Relaxed structures: amorphous SiO2/HfO2 with an oxide layer of 50% Nd and 50% Rb

Each slab has the added oxide between SiO2 below and HfO2 above. Learned potentials melted, quenched and relaxed it. DFT then relaxed only its middle, for up to 12 steps.

A slab (Hf24Nd4O104Rb4Si24), relaxed in r2SCAN:
160
Lattice="10.5 0 0 0 10.5 0 0 0 29" pbc="T T F"
O 0.426 2.668 5.043
O 5.72 2.302 5.108
O 3.056 2.138 5.165
O 8.345 2.953 5.196
O 6.562 4.777 5.674
Si 6.883 3.196 5.803
Si 9.728 3.36 5.904
Si 4.426 1.811 5.956
Si 1.737 2.535 5.999
O 10.031 4.957 6.029
O 4.343 6.039 5.998
O 3.531 8.483 6.076
O 1.696 6.511 6.177
O 4.562 0.267 6.333
Si 3.181 6.99 6.578
Si 5.746 5.693 6.723
O 1.871 3.975 6.767
Si 0.891 5.282 6.869
O 1.403 1.349 7.075
O 6.633 6.939 7.211
Si 4.098 9.515 7.199
O 4.299 2.592 7.379
O 6.863 2.815 7.398
O 9.836 2.84 7.458
O 9.449 0.381 7.933
Si 0.095 1.511 8.031
O 5.412 4.876 8.084
O 5.341 8.984 8.088
Si 5.512 3.273 8.198
O 3.284 7.019 8.213
O 7.892 8.933 8.26
O 0.522 5.616 8.407
Si 6.588 8.017 8.415
O 2.936 9.624 8.351
O 0.372 8.645 8.499
Si 9.414 9.456 8.782
Si 2.07 8.291 8.867
O 0.755 1.627 9.514
O 8.62 5.865 9.502
O 5.498 2.74 9.703
Si 10.169 5.372 9.787
O 6.418 7.283 9.829
O 10.018 3.794 10.156
O 2.117 8.144 10.419
O 9.358 9.727 10.443
Si 7.401 6.165 10.512
Si 0.286 2.539 10.78
O 6.491 4.879 10.849
Rb 3.435 0.334 10.897
Si 5.528 3.617 11.072
O 0.288 6.059 11.058
O 4.004 4.111 11.356
O 9.647 1.66 11.533
O 1.571 2.974 11.678
Rb 4.358 7.052 11.743
Si 9.259 0.118 11.862
O 7.897 6.829 11.858
O 6.049 2.64 12.224
Nd 0.727 7.861 12.31
Si 2.899 3.594 12.483
O 7.869 10.456 12.643
O 2.741 9.047 12.781
O 10.418 10.029 12.872
O 3.619 2.237 13.111
O 5.449 0.341 13.376
Si 5.216 1.964 13.476
O 2.62 4.761 13.517
Si 7.7 6.956 13.494
Rb 9.898 4.247 13.642
O 6.727 8.316 13.643
Si 6.809 9.963 13.841
O 9.23 7.249 13.932
O 7.053 5.572 14.021
O 10.435 1.767 14.338
Si 2.6 9.055 14.37
Si 0.159 0.236 14.468
O 1.539 7.762 14.556
O 5.61 2.723 14.807
O 1.732 10.359 14.884
O 3.909 8.669 15.21
O 6.991 10.368 15.367
Nd 3.385 6.309 15.491
O 9.679 9.923 15.467
Rb 1.946 2.833 15.716
Hf 6.917 4.11 15.687
Nd 10.232 7.351 16.046
O 8.64 5.144 16.142
O 7.906 2.299 16.236
O 5.38 5.29 16.251
O 1.39 5.695 16.336
Hf 8.544 0.588 16.877
Nd 5.048 10.444 17.137
O 0.022 1.082 17.618
O 3.141 1.309 17.564
O 0.409 8.878 17.678
O 3.495 6.494 17.81
O 3.311 9.196 17.845
O 6.838 3.958 17.875
O 7.18 9.694 17.853
O 0.031 3.871 17.969
O 3.422 4.034 17.981
Hf 8.713 5.026 18.12
Hf 1.692 10.485 18.146
Hf 1.683 5.252 18.328
Hf 5.183 5.301 18.314
O 10.143 6.416 18.328
O 7.381 6.546 18.388
O 5.309 1.534 18.945
O 8.467 1.483 18.941
Hf 10.384 2.427 19.309
Hf 3.431 2.514 19.294
Hf 6.91 8.271 19.347
Hf 3.515 7.927 19.387
Hf 6.889 2.593 19.456
Hf 0.104 8.008 19.454
O 1.66 1.397 19.624
O 5.229 6.829 19.585
O 1.779 6.749 19.664
O 5.177 9.284 19.843
O 1.712 3.889 19.897
O 5.19 3.943 19.903
O 8.681 3.901 19.883
O 8.783 8.863 19.899
O 1.704 9.287 19.892
O 3.461 2.746 21.535
O 6.968 2.744 21.539
O 10.459 2.746 21.539
O 3.46 7.998 21.529
O 6.964 7.993 21.531
O 10.458 7.998 21.528
O 3.462 0.024 21.725
O 6.962 0.021 21.72
O 10.458 0.025 21.722
O 3.458 5.271 21.732
O 6.961 5.271 21.731
O 10.457 5.272 21.73
Hf 1.706 4.157 22.021
Hf 5.209 4.159 22.023
Hf 8.709 4.154 22.026
Hf 1.708 9.41 22.009
Hf 5.21 9.408 22.012
Hf 8.71 9.404 22.008
Hf 3.461 1.493 23.117
Hf 6.962 1.486 23.118
Hf 10.458 1.489 23.118
Hf 3.457 6.746 23.115
Hf 6.96 6.743 23.117
Hf 10.457 6.745 23.114
O 1.709 0.343 23.537
O 5.214 0.343 23.541
O 8.708 0.338 23.538
O 1.711 2.784 23.492
O 5.208 2.785 23.492
O 8.71 2.781 23.5
O 1.706 5.596 23.545
O 5.209 5.599 23.544
O 8.707 5.594 23.548
O 1.706 8.038 23.481
O 5.205 8.039 23.487
O 8.709 8.036 23.487

A slab (Hf24Nd4O104Rb4Si24), relaxed in r2SCAN:
160
Lattice="10.5 0 0 0 10.5 0 0 0 30" pbc="T T F"
O 8.34 2.939 5.497
O 9.342 5.638 5.737
O 2.795 9.296 5.928
O 4.373 0.968 6.085
O 0.444 3.66 6.096
O 0.24 7.899 6.061
Si 9.357 4.074 6.184
O 2.63 5.498 6.202
O 7.881 7.636 6.458
O 5.598 9.187 6.508
O 5.832 3.13 6.626
Si 9.432 7.019 6.604
Si 4.148 9.952 6.633
O 2.979 3.093 6.702
Si 1.805 4.212 6.827
O 5.072 6.774 6.795
Si 1.552 8.604 6.8
Si 4.413 2.364 6.934
Si 7.42 2.819 6.906
Si 6.339 7.835 7.072
Si 3.541 6.37 7.25
O 8.438 3.956 7.582
O 2.469 7.542 7.665
O 0.802 9.751 7.664
O 7.462 1.465 7.839
O 9.897 6.681 8.145
O 3.784 10.035 8.226
O 1.189 4.68 8.284
O 4.423 2.023 8.522
O 3.766 5.393 8.525
O 6.7 7.83 8.649
Si 0.62 0.262 8.903
O 9.77 1.144 8.89
O 1.883 1.278 8.904
Si 3.447 0.871 9.087
Si 0.252 5.694 9.145
Si 8.202 1.289 9.293
O 7.337 0.028 9.934
Si 3.986 5.627 10.121
Si 6.782 7.061 10.092
O 8.056 2.541 10.245
O 9.998 4.611 10.152
O 0.58 9.831 10.201
O 8.081 6.159 10.273
O 0.784 6.734 10.314
O 5.566 6.043 10.368
O 4.902 8.982 10.412
O 3.252 7.047 10.458
O 3.894 0.994 10.656
Si 6.317 9.664 10.851
O 3.384 4.452 10.982
Si 8.933 5.2 11.229
O 7.086 8.264 11.201
Si 3.786 8.253 11.348
O 5.958 2.577 11.748
O 2.646 9.304 11.71
Si 1.116 9.816 11.719
Si 7.586 2.637 11.802
Si 4.856 1.382 11.938
Si 0.573 6.978 11.906
O 5.828 0.044 12.132
O 8.051 4.193 12.13
O 9.764 6.096 12.345
O 0.265 8.522 12.342
O 0.981 0.709 12.437
O 8.304 1.593 12.745
Nd 2.505 3.461 12.833
O 4.22 7.622 12.812
O 1.759 6.494 12.938
O 3.939 1.779 13.172
Si 3.243 6.655 13.716
Rb 7.675 9.328 13.737
O 3.775 5.164 13.908
Nd 10.128 1.293 14.151
O 0.907 3.196 14.476
Rb 6.882 4.985 14.799
O 2.93 7.328 15.183
O 10.215 9.733 15.317
O 8.823 2.713 15.537
Nd 10.378 7.295 15.531
O 8.221 7.402 15.634
Rb 4.121 0.976 15.889
O 6.843 0.369 16.006
O 0.42 5.305 16.335
O 5.019 8.655 16.265
O 0.899 1.585 16.531
Hf 10.498 3.436 16.52
Rb 3.215 4.738 16.518
Si 3.513 8.207 16.514
O 2.374 9.356 16.676
Hf 7.591 1.863 16.94
O 6.03 3.215 17.14
Nd 7.218 8.791 17.078
Hf 0.554 10.22 17.055
O 8.989 0.268 17.701
O 0.043 8.036 17.817
O 8.886 3.337 17.885
O 3.508 7.242 17.853
O 7.064 7.118 18.726
O 0.712 3.795 18.798
O 3.967 0.295 18.852
O 3.785 3.774 18.871
O 6.907 1.635 18.966
O 0.672 0.127 19.078
Hf 5.743 3.362 19.098
O 7.326 9.679 19.549
Hf 0.435 7.392 19.624
Hf 9.123 0.131 19.707
Hf 9.344 3.79 19.685
O 7.315 4.482 19.757
Hf 3.624 7.238 19.843
Hf 5.668 0.214 19.913
Hf 2.285 3.829 20.047
O 2.014 5.96 20.006
Hf 2.406 0.165 20.051
O 2.056 8.57 20.055
O 9.656 5.771 20.34
O 5.082 5.812 20.431
Hf 7.159 6.385 20.374
O 9.582 1.973 20.467
O 4.753 8.891 20.509
O 9.84 8.86 20.488
O 1.985 1.987 20.584
O 5.041 2.041 20.568
O 3.322 0.254 22.095
O 8.573 0.253 22.085
O 3.322 3.752 22.094
O 8.574 3.752 22.084
O 3.324 7.251 22.095
O 8.575 7.251 22.084
O 0.6 0.247 22.286
O 5.848 0.247 22.289
O 0.601 3.749 22.284
O 5.848 3.747 22.289
O 0.602 7.249 22.282
O 5.848 7.247 22.288
Hf 4.735 1.998 22.581
Hf 9.987 1.998 22.569
Hf 4.735 5.497 22.581
Hf 9.987 5.498 22.569
Hf 4.736 8.997 22.579
Hf 9.988 8.997 22.569
Hf 2.07 0.246 23.677
Hf 7.324 0.246 23.671
Hf 2.07 3.747 23.677
Hf 7.324 3.746 23.671
Hf 2.07 7.247 23.676
Hf 7.324 7.246 23.67
O 8.617 2 24.041
O 8.617 5.499 24.039
O 8.616 8.999 24.039
O 0.924 1.998 24.097
O 3.364 2.001 24.053
O 6.178 1.997 24.102
O 0.923 5.499 24.098
O 3.364 5.498 24.052
O 6.177 5.497 24.102
O 0.923 8.996 24.099
O 3.365 9 24.051
O 6.177 8.996 24.102

A slab (Hf24Nd4O104Rb4Si24), relaxed in r2SCAN:
160
Lattice="10.5 0 0 0 10.5 0 0 0 29" pbc="T T F"
O 6.88 1.986 5.061
O 9.453 3.037 5.05
O 0.9 5.006 5.154
O 8.8 5.603 5.275
O 7.811 8.13 5.296
O 8.746 0.333 5.434
O 3.539 5.602 5.452
Si 8.409 1.913 5.636
O 6.226 5.941 5.554
O 4.389 0.881 5.713
Si 9.922 4.499 5.67
O 1.839 7.519 5.665
O 4.967 3.49 5.759
Si 2.026 5.938 5.918
Si 7.684 6.596 5.897
Si 5.539 1.998 5.983
O 10.185 8.838 5.983
Si 8.664 9.329 6.044
O 2.057 10.131 5.965
Si 4.941 5.082 6.07
Si 1.22 8.806 6.407
Si 3.386 0.126 6.754
O 8.416 2.32 7.208
O 10.035 4.465 7.299
O 3.985 9.291 7.44
O 5.978 1.661 7.529
O 1.813 5.718 7.518
O 7.998 6.759 7.511
O 8.048 9.364 7.564
O 4.933 5.23 7.674
O 3.024 1.074 7.998
O 1.264 8.725 8.029
O 1.68 3.224 8.096
Si 0.859 4.606 8.213
O 5.887 7.891 8.223
Si 7.259 2.281 8.323
Si 7.469 8.053 8.364
Si 4.512 8.521 8.741
Si 2.794 2.383 8.871
O 6.728 3.691 8.953
Si 5.245 4.378 8.996
O 10.25 0.108 9.066
O 4.176 3.174 9.139
O 3.555 7.304 9.239
Si 0.693 9.299 9.421
O 7.855 1.409 9.552
O 0.496 4.917 9.753
O 7.772 8.04 9.934
O 4.814 9.477 10.004
Si 9.242 0.79 10.146
O 10.272 8.208 10.178
O 2.231 2.035 10.322
O 5.088 5.362 10.274
O 1.831 9.737 10.48
Si 3.873 6.437 10.575
O 10.059 1.97 10.894
Si 8.894 8.518 11.004
O 2.63 5.567 11.07
O 8.83 10.145 11.214
Si 1.086 5.117 11.269
Si 1.083 2.166 11.444
Si 4.852 9.046 11.603
O 4.37 7.471 11.706
Rb 5.682 1.652 11.867
O 1.112 3.665 12.045
O 0.283 6.158 12.137
Si 2.109 10.022 12.08
O 6.26 9.285 12.23
O 3.726 10.057 12.244
O 8.789 7.823 12.442
O 1.469 0.992 12.477
O 1.503 8.903 13.01
Si 9.554 6.499 13.197
O 8.566 5.305 13.356
Rb 5.917 5.551 13.539
O 6.505 0.933 14.295
Rb 9.114 2.934 14.439
Nd 7.1 9.275 14.407
O 10.184 7.138 14.542
O 2.618 6.863 14.937
Hf 1.24 8.349 14.891
O 5.57 7.842 15.111
O 0.26 10.189 15.309
O 6.637 3.864 15.593
O 3.934 1.943 15.775
Hf 5.902 2.09 15.829
Hf 4.059 7.35 16.246
Rb 1.617 4.703 16.351
O 2.564 8.953 16.395
O 8.291 9.007 16.449
O 7.769 1.321 16.663
Hf 9.54 0.182 16.79
Nd 2.223 1.04 16.95
O 10.48 1.959 17.216
O 4.108 5.807 17.623
Nd 7.303 4.543 17.813
O 5.782 2.627 17.896
O 6.632 6.702 17.988
O 1.297 6.871 18.001
O 4.403 8.341 17.965
O 0.588 9.81 17.979
O 6.159 10.089 18.143
O 9.568 5.015 18.188
Hf 7.447 8.479 18.217
O 2.102 2.851 18.485
Hf 2.271 8.546 18.508
Hf 7.16 1.365 18.683
O 8.594 10.4 18.75
O 3.148 0.076 18.855
O 8.491 2.755 19.128
Hf 0.089 2.935 19.172
Hf 4.937 6.634 19.343
O 9.055 7.915 19.276
Hf 10.449 6.339 19.366
Nd 4.143 2.994 19.522
Hf 4.781 9.758 19.637
Hf 10.152 9.782 19.772
O 5.696 4.775 19.872
O 0.472 1.145 20.096
O 0.803 4.644 20.132
O 3.513 8.033 20.072
O 0.922 8.248 20.147
O 6.192 8.214 20.066
O 5.744 1.14 20.154
O 4.781 2.912 21.778
O 10.03 2.907 21.77
O 4.781 6.412 21.777
O 10.028 6.41 21.77
O 4.782 9.914 21.778
O 10.031 9.912 21.774
O 2.061 2.913 21.965
O 7.309 2.914 21.971
O 2.06 6.411 21.97
O 7.31 6.415 21.977
O 2.061 9.91 21.969
O 7.311 9.916 21.972
Hf 0.946 1.161 22.251
Hf 6.195 1.165 22.261
Hf 0.948 4.66 22.252
Hf 6.198 4.664 22.262
Hf 0.948 8.161 22.253
Hf 6.199 8.165 22.26
Hf 3.531 2.911 23.361
Hf 8.786 2.911 23.359
Hf 3.534 6.41 23.362
Hf 8.788 6.412 23.361
Hf 3.533 9.911 23.361
Hf 8.785 9.914 23.36
O 4.831 1.161 23.738
O 10.083 1.162 23.73
O 4.832 4.663 23.736
O 10.084 4.66 23.727
O 4.832 8.161 23.733
O 10.084 8.157 23.729
O 2.389 1.164 23.777
O 7.64 1.165 23.785
O 2.389 4.661 23.782
O 7.642 4.662 23.788
O 2.389 8.162 23.783
O 7.642 8.168 23.787

A slab (Hf24Nd4O104Rb4Si24), relaxed in r2SCAN:
160
Lattice="10.5 0 0 0 10.5 0 0 0 30" pbc="T T F"
O 8.882 0.385 5.297
O 0.942 1.291 5.391
O 3.593 0.827 5.524
O 0.524 9.231 5.52
O 6.196 0.616 5.609
O 0.556 6.672 5.751
Si 10.387 0.167 5.877
O 2.601 3.229 6.032
Si 7.65 1.052 6.143
Si 2.325 1.642 6.133
O 7.774 2.646 6.09
O 9.667 4.363 6.248
O 2.803 8.039 6.256
O 5.389 7.23 6.439
Si 1.197 8.036 6.372
Si 4.857 0.524 6.508
O 7.023 5.058 6.513
O 4.294 5.002 6.844
Si 0.125 5.529 6.818
Si 8.195 3.984 6.869
Si 5.708 5.776 7.101
Si 4.173 8.086 7.117
Si 2.924 4.26 7.247
O 4.696 9.592 7.209
O 10.269 0.291 7.487
O 1.544 5.079 7.478
O 7.701 0.554 7.695
O 2.305 1.253 7.736
O 4.858 1.587 7.766
O 9.619 6.216 7.912
O 0.794 8.129 7.97
O 8.791 8.791 8.392
Si 8.999 10.402 8.397
O 8.339 3.732 8.466
Si 3.509 1.893 8.643
O 3.883 7.493 8.61
Si 9.894 7.629 8.648
O 3.242 3.494 8.653
O 5.988 5.991 8.688
Si 4.738 6.557 9.658
O 9.271 0.289 9.954
Si 8.415 3.903 10.087
O 3.522 5.554 10.1
O 3.62 1.324 10.16
O 10.152 7.364 10.184
O 9.876 3.294 10.4
O 7.185 3.138 10.748
O 8.497 5.396 10.845
O 5.239 7.179 11.02
Si 9.103 6.83 11.275
O 7.849 7.873 11.262
Si 2.908 4.876 11.408
Nd 5.933 1.422 11.52
O 1.391 1.917 11.545
O 1.338 4.472 11.546
Si 9.282 0.18 11.586
Si 2.973 1.971 11.561
O 3.728 3.433 11.569
O 5.475 9.617 11.601
O 1.777 8.234 11.733
Si 0.107 2.948 11.796
Si 6.844 8.896 11.993
O 7.718 10.318 12.014
O 9.574 1.601 12.251
O 10.165 9.578 12.358
Nd 3.795 8.126 12.568
O 10.008 6.943 12.675
O 3.647 1.155 12.767
O 3.075 5.778 12.768
Si 0.595 8.285 12.792
Rb 6.475 5.209 12.885
O 10.311 3.676 13.238
O 6.599 8.171 13.418
O 5.974 2.265 13.529
Hf 1.341 4.858 13.756
O 2.474 3.324 14.077
O 1.137 8.393 14.302
Rb 1.091 0.778 14.414
Hf 4.235 2.423 14.464
Rb 8.302 2.027 14.822
O 4.355 8.632 14.773
Si 5.997 8.553 14.932
O 5.211 4.231 15.131
O 6.633 9.928 15.439
O 0.614 5.181 15.573
O 6.393 7.192 15.748
O 3.803 1.14 15.888
Rb 9.324 7.375 15.918
O 3.26 6.167 15.995
Si 4.33 4.977 16.222
O 3.259 3.786 16.61
Nd 2.827 8.601 16.679
Hf 1.766 5.166 17.181
Nd 6.069 0.062 17.578
O 1.846 0.185 17.61
O 7.583 1.984 17.601
O 5.106 5.263 17.602
Hf 2.92 1.982 17.662
O 7.601 5.3 17.708
O 1.322 7.092 17.655
O 4.817 8.506 17.715
O 1.231 3.26 17.849
Hf 6.273 7.106 17.79
O 7.544 8.669 17.784
Hf 6.414 3.576 17.961
O 4.898 2.208 18.093
O 9.562 0.016 18.685
O 9.465 7.1 18.891
O 9.346 3.553 19.082
O 2.294 5.235 19.369
Hf 8.633 1.677 19.461
Hf 8.556 5.395 19.54
Hf 8.582 8.869 19.502
O 2.562 1.759 19.634
O 2.445 8.773 19.592
Hf 1.085 10.486 19.578
Hf 0.961 7.117 19.693
O 7.116 0.076 19.776
Hf 0.811 3.56 19.842
O 6.86 3.633 19.807
O 6.94 6.972 19.781
O 0.047 1.684 20.259
O 10.475 5.364 20.344
O 0.018 8.861 20.291
O 4.471 0.031 20.925
O 4.427 7.022 20.938
O 4.418 3.542 20.986
O 7.905 1.844 21.416
O 7.87 8.767 21.442
O 1.996 0.039 21.535
Hf 3.494 1.769 21.531
Hf 3.453 5.289 21.496
O 7.859 5.278 21.461
O 1.986 7.003 21.535
Hf 3.444 8.786 21.462
O 1.984 3.549 21.553
Hf 6.372 0.038 21.813
Hf 6.372 3.537 21.81
Hf 6.371 7.04 21.81
O 5.482 1.788 22.435
O 5.483 5.288 22.428
O 5.481 8.788 22.437
O 9.956 0.032 22.478
O 9.957 3.528 22.466
O 9.956 7.033 22.469
Hf 8.894 1.786 23.183
Hf 8.895 5.286 23.17
Hf 8.894 8.786 23.178
Hf 1.209 0.032 23.408
O 2.534 1.784 23.356
Hf 1.208 3.533 23.403
O 2.536 5.288 23.355
Hf 1.208 7.035 23.405
O 2.538 8.786 23.366
O 7.677 0.032 23.536
O 7.68 3.536 23.529
O 7.678 7.03 23.525
O 0.169 5.281 24.243
O 0.167 8.78 24.25
O 0.168 1.786 24.252

A slab (Hf24Nd4O104Rb4Si24), relaxed in r2SCAN:
160
Lattice="10.5 0 0 0 10.5 0 0 0 29" pbc="T T F"
O 8.595 2.858 5.016
O 0.786 3.398 5.192
O 10.207 0.818 5.28
O 5.875 2.416 5.337
O 2.65 5.409 5.354
O 3.262 2.797 5.49
Si 10.053 2.413 5.618
O 3.583 8.041 5.564
O 1.741 9.798 5.556
O 4.184 0.282 5.776
Si 7.246 3.088 5.917
Si 2.167 3.931 5.895
Si 4.482 1.883 6.021
O 9.866 8.601 5.974
O 5.073 6.066 6.128
Si 0.245 10.005 6.09
O 7.181 4.684 6.199
Si 3.532 6.531 6.168
O 7.477 7.368 6.166
Si 3.209 9.513 6.151
Si 6.567 6.095 6.702
Si 8.673 8.107 6.998
O 10.048 2.59 7.228
O 7.49 2.323 7.326
O 2.063 4.099 7.53
O 4.572 2.184 7.61
O 2.935 6.519 7.688
O 0.291 10.341 7.68
O 3.147 9.309 7.754
O 8.343 9.506 7.793
Si 8.811 2.454 8.248
O 6.499 6.269 8.323
O 8.938 7.068 8.267
Si 2.335 5.307 8.6
Si 9.527 10.202 8.69
Si 4.753 1.673 9.138
O 8.976 1.145 9.156
O 8.71 3.733 9.187
O 4.821 0.037 9.283
Si 3.532 9.529 9.297
Si 7.493 6.885 9.509
O 3.682 5.318 9.569
O 1.131 5.141 9.688
O 5.97 2.423 9.902
O 3.484 2.112 10.033
O 3.688 8.065 10.02
O 9.939 9.488 10.094
O 2.317 10.29 10.123
O 7.619 8.37 10.237
O 1.033 2.352 10.294
Si 4.374 6.575 10.41
O 8.365 5.897 10.498
O 5.944 6.608 10.563
Si 8.61 4.339 10.654
Si 2.265 1.332 10.763
Si 0.986 3.905 10.785
Si 8.716 9.098 11.175
O 10.019 4.112 11.431
Si 6.038 2.88 11.464
O 7.47 3.661 11.596
O 8.141 0 11.812
Nd 1.194 7.931 11.837
O 3.63 6.259 11.861
O 4.848 3.868 11.967
O 2.088 4.095 11.964
O 2.268 1.248 12.343
O 9.47 8.217 12.273
O 6.075 1.593 12.436
Si 3.549 4.725 12.478
Si 7.005 0.333 12.964
O 6.067 9.507 12.981
Rb 7.332 6.201 13.097
Rb 9.903 1.824 13.277
O 1.224 6.397 13.441
O 2.204 9.038 13.402
O 3.379 4.775 14.05
O 5.043 7.339 14.121
Nd 2.734 0.462 14.44
O 7.632 0.72 14.385
O 9.782 4.414 14.402
Si 5.789 8.713 14.392
Hf 1.13 4.614 14.491
Nd 2.934 7.288 14.786
O 7.154 8.391 15.171
O 4.815 9.809 15.192
O 1.517 2.661 15.254
Rb 9.562 7.051 15.456
Rb 6.926 3.344 15.922
O 1.654 5.721 16.118
O 2.517 9.171 16.2
O 10.209 9.779 16.248
Nd 7.982 10.002 16.494
O 3.139 1.17 16.824
Hf 1.718 2.589 17.231
Hf 4.313 10.014 17.186
O 5.918 0.755 17.474
Hf 1.109 9.558 17.599
O 5.517 5.012 17.712
O 8.216 5.031 17.663
O 5.252 8.177 17.736
O 0.261 4.107 17.829
O 0.562 7.626 17.933
O 8.237 7.987 17.913
O 0.624 1.094 17.974
Hf 1.482 5.709 18.146
O 2.829 3.936 18.26
Hf 6.936 6.42 18.27
O 3.011 9.428 18.714
O 8.173 0.084 18.817
O 3.119 6.373 19.125
Hf 6.493 1.074 19.337
O 8.197 2.551 19.289
Hf 9.242 4.355 19.308
Hf 4.472 4.561 19.265
Hf 9.562 7.754 19.401
Hf 9.757 1.131 19.492
Hf 4.246 8.047 19.474
O 0.079 9.637 19.735
O 5.47 2.821 19.829
O 0.233 6.034 19.815
O 8.207 6.228 19.84
O 5.555 6.344 19.902
O 5.572 9.815 19.92
O 0.18 2.841 20.001
O 9.51 1.012 21.547
O 9.505 4.512 21.548
O 4.26 1.007 21.553
O 4.256 4.51 21.551
O 4.259 8.01 21.554
O 9.508 8.004 21.55
O 1.536 1.005 21.749
O 6.787 1.007 21.74
O 6.783 4.507 21.741
O 6.785 8.007 21.742
O 1.534 4.507 21.753
O 1.536 8.001 21.752
Hf 0.421 2.756 22.035
Hf 5.67 2.756 22.032
Hf 0.419 6.254 22.041
Hf 5.669 6.257 22.03
Hf 0.423 9.754 22.034
Hf 5.669 9.757 22.035
Hf 3.007 1.004 23.138
Hf 8.257 1.007 23.13
Hf 3.008 4.504 23.139
Hf 8.254 4.506 23.132
Hf 3.007 8.003 23.141
Hf 8.254 8.005 23.133
O 4.3 2.756 23.504
O 9.548 2.759 23.503
O 4.303 6.257 23.507
O 9.549 6.255 23.512
O 4.3 9.759 23.51
O 9.549 9.759 23.501
O 1.858 2.755 23.565
O 7.106 2.756 23.558
O 1.86 6.254 23.571
O 7.107 6.257 23.556
O 1.858 9.753 23.564
O 7.108 9.757 23.558

A slab (Hf24Nd4O104Rb4Si24), relaxed in r2SCAN:
160
Lattice="10.5 0 0 0 10.5 0 0 0 29" pbc="T T F"
O 2.804 2.815 5.108
O 8.186 3.61 5.089
O 4.209 0.537 5.319
O 5.684 2.677 5.255
O 9.304 6.249 5.346
O 0.268 4.088 5.429
O 7.726 0.898 5.473
O 0.856 7.983 5.53
Si 4.201 2.12 5.681
Si 7.235 2.443 5.764
Si 9.264 4.665 5.762
O 3.549 8.567 5.839
O 8.827 8.846 5.772
O 6.186 9.282 5.752
Si 1.425 3.113 6
Si 9.853 7.605 6.082
Si 4.667 9.713 6.14
Si 7.643 9.903 6.165
O 0.707 1.694 6.393
Si 2.077 8.446 6.514
O 1.689 9.894 7.119
O 4.124 2.274 7.287
O 8.797 4.752 7.317
O 7.365 2.613 7.386
O 1.978 3.761 7.385
Si 0.971 0.713 7.676
O 2.145 7.383 7.747
O 10.065 7.369 7.708
O 4.688 10.034 7.728
O 7.71 10.076 7.775
Si 2.926 2.761 8.254
Si 7.881 3.848 8.304
O 10.11 0.345 8.439
O 1.993 1.491 8.684
O 6.547 4.634 8.742
Si 0.854 7.152 8.711
Si 8.621 10.465 9.073
O 0.658 5.598 9.198
Si 4.694 9.713 9.281
O 9.015 3.79 9.521
O 4.392 6.226 9.485
O 3.411 3.471 9.594
O 3.618 8.625 9.791
O 5.942 8.816 9.843
Si 5.669 5.319 9.88
O 8.057 1.23 9.969
O 0.831 8.082 10.005
O 4.584 0.639 10.052
O 8.765 9.261 10.15
Si 10.096 4.859 10.204
Si 4.894 7.6 10.386
O 6.333 6.527 10.726
O 5.419 4.157 11.033
Si 3.889 3.612 11.12
O 9.338 5.967 11.054
O 0.6 4.09 11.302
Rb 0.802 1.213 11.494
Si 4.768 0.926 11.631
Si 7.84 1.541 11.611
Si 0.946 8.001 11.601
Si 8.658 9.115 11.791
O 3.79 2.208 11.912
O 3.071 4.703 11.948
O 6.266 1.295 11.99
O 4.409 7.633 11.994
O 2.093 9.069 12.008
O 8.258 2.948 12.197
O 8.57 0.205 12.302
O 1.3 6.546 12.254
O 10.158 8.65 12.306
Si 1.515 4.917 12.395
Nd 7.654 5.678 12.413
O 7.663 8.116 12.505
O 4.331 10.214 12.582
Si 3.528 8.806 12.714
O 1.399 4.448 13.92
O 3.229 8.482 14.246
Rb 4.322 6.053 14.368
O 7.661 5.739 14.636
Rb 6.636 9.961 14.602
Rb 0.04 6.773 14.859
O 3.505 1.366 15.119
Nd 2.285 3.004 15.695
Nd 2.52 10.081 15.751
O 0.808 1.238 15.943
Nd 7.397 3.31 16.126
O 5.676 4.775 16.233
O 5.755 7.856 16.16
Hf 7.36 6.568 16.447
O 6.263 1.42 16.586
O 8.881 7.781 16.729
O 8.699 5.081 17.042
O 1.109 3.183 17.732
O 1.15 9.687 17.678
O 3.813 9.964 17.722
Hf 0.044 1.153 17.807
O 9.073 2.628 17.758
O 3.824 2.947 17.798
O 3.575 6.427 17.829
O 0.624 6.446 17.934
O 9.135 10.177 17.865
Hf 5.029 8.036 18.006
Hf 5.022 4.811 18.127
Hf 5.239 1.048 18.186
Hf 10.185 8.306 18.206
Hf 10.245 4.629 18.267
O 6.262 6.467 18.337
O 6.511 3.544 18.428
O 6.239 9.559 18.507
O 1.409 1.174 19.316
Hf 2.525 2.967 19.417
Hf 2.502 9.885 19.424
Hf 7.976 2.806 19.528
Hf 2.309 6.468 19.47
Hf 7.916 10.059 19.483
O 6.654 1.234 19.6
O 1.367 4.687 19.698
O 1.3 8.219 19.695
O 3.87 8.204 19.824
O 9.041 8.358 19.817
O 3.858 1.166 19.866
O 9.211 1.18 19.941
O 9.141 4.467 19.876
O 3.911 4.655 19.882
O 2.698 2.925 21.562
O 7.949 2.933 21.565
O 2.703 6.431 21.561
O 7.951 6.429 21.566
O 2.701 9.936 21.565
O 7.952 9.93 21.566
O 5.226 2.928 21.759
O 10.476 2.931 21.761
O 5.229 6.431 21.762
O 10.479 6.429 21.755
O 5.231 9.93 21.756
O 10.478 9.93 21.763
Hf 4.112 1.179 22.049
Hf 9.364 1.179 22.049
Hf 4.116 4.679 22.045
Hf 9.363 4.68 22.049
Hf 4.117 8.181 22.047
Hf 9.365 8.179 22.049
Hf 1.45 2.928 23.148
Hf 6.697 2.929 23.149
Hf 1.451 6.428 23.144
Hf 6.7 9.929 23.149
Hf 6.701 6.429 23.152
Hf 1.45 9.929 23.15
O 2.743 1.181 23.524
O 7.992 1.182 23.52
O 2.745 4.679 23.515
O 7.994 4.681 23.524
O 2.745 8.181 23.516
O 7.995 8.179 23.522
O 0.302 1.18 23.576
O 5.551 1.179 23.575
O 0.304 4.682 23.574
O 5.552 4.679 23.573
O 0.304 8.177 23.575
O 5.553 8.183 23.577
